Ti4Zn3 (P6/mmm)

Ti4Zn3 was modelled from Ti4In3 (P6/mmm; itself a constructed crystal) by replacing In by Zn.

Method
The DFT code relaxed the cell in r2SCAN, with the DFT code's soft PAW datasets, plane waves to 500 eV, Gaussian smearing of 0.1 eV. A copy was also relaxed with the hybrid HSE06 and PBEsol.

Computing times, on virtual CPUs of a shared AMD EPYC server
Method | k-points | One run
r2SCAN | 8×8×7 | 29 s on 1 CPU
PBEsol | 8×8×7 | 20 s on 1 CPU
r2SCAN+D3(BJ) | 8×8×7 | 19 s on 1 CPU
HSE06 | 7×7×6 | 42 s on 4 CPUs
One run is the wall time to compute the 7-atom cell from scratch, at fixed geometry with those k-points, plus any analysis of its bands, orbitals and charges, which differs between methods.

The resistivity is only the part that phonons cause in a perfect, ordered crystal, by the Boltzmann equation with harmonic phonons and no thermal expansion. In tests, half of 74 compounds measured 1.1 to 2 times r2SCAN's value, or 1.2 to 2.1 times PBEsol's, in part from their defects. A quarter measured more, carbides often several times as much, and a few about a third less than was computed. With a mean free path under about 3 nm a real metal's resistivity begins to saturate. That is left out, and may be why PBEsol puts titanium's and vanadium's about 25% high. Vanadium's is 60% high in r2SCAN, which makes its coupling too strong. The mean over directions is the inverse of the mean conductivity, and is near a polycrystal's value. HSE06 tends to make a metal's bands too wide and its moments too large, so a GGA is often nearer to measurement.

Structure
The crystal is hexagonal (P6/mmm). Its primitive cell in extended XYZ format, in Å:
7
Lattice="5.0094 0 0 -2.5047 4.3383 0 0 0 4.9481" pbc="T T T"
Ti 0 2.892 0
Ti 2.505 1.446 0
Ti 0 0 1.142
Ti 0 0 3.806
Zn 2.505 0 2.474
Zn 1.252 2.169 2.474
Zn -1.252 2.169 2.474

Properties
Method | Formation energy (eV/atom) | Volume per atom (Å³) | Resistivity from phonons at 300 K (mean over directions), in μΩ cm | Bulk modulus (GPa)
r2SCAN | −0.199 | 15.36 | 63.8 | n/a
HSE06 | −0.114 | 15.53 | n/a | n/a
PBEsol | −0.193 | 15.01 | 50.5 | 124

It has no band gap in r2SCAN, and the states at the Fermi level are mainly Ti d. It has none in HSE06 either.

Stability
At 0 K, r2SCAN finds no imaginary vibration in a supercell of 56 atoms.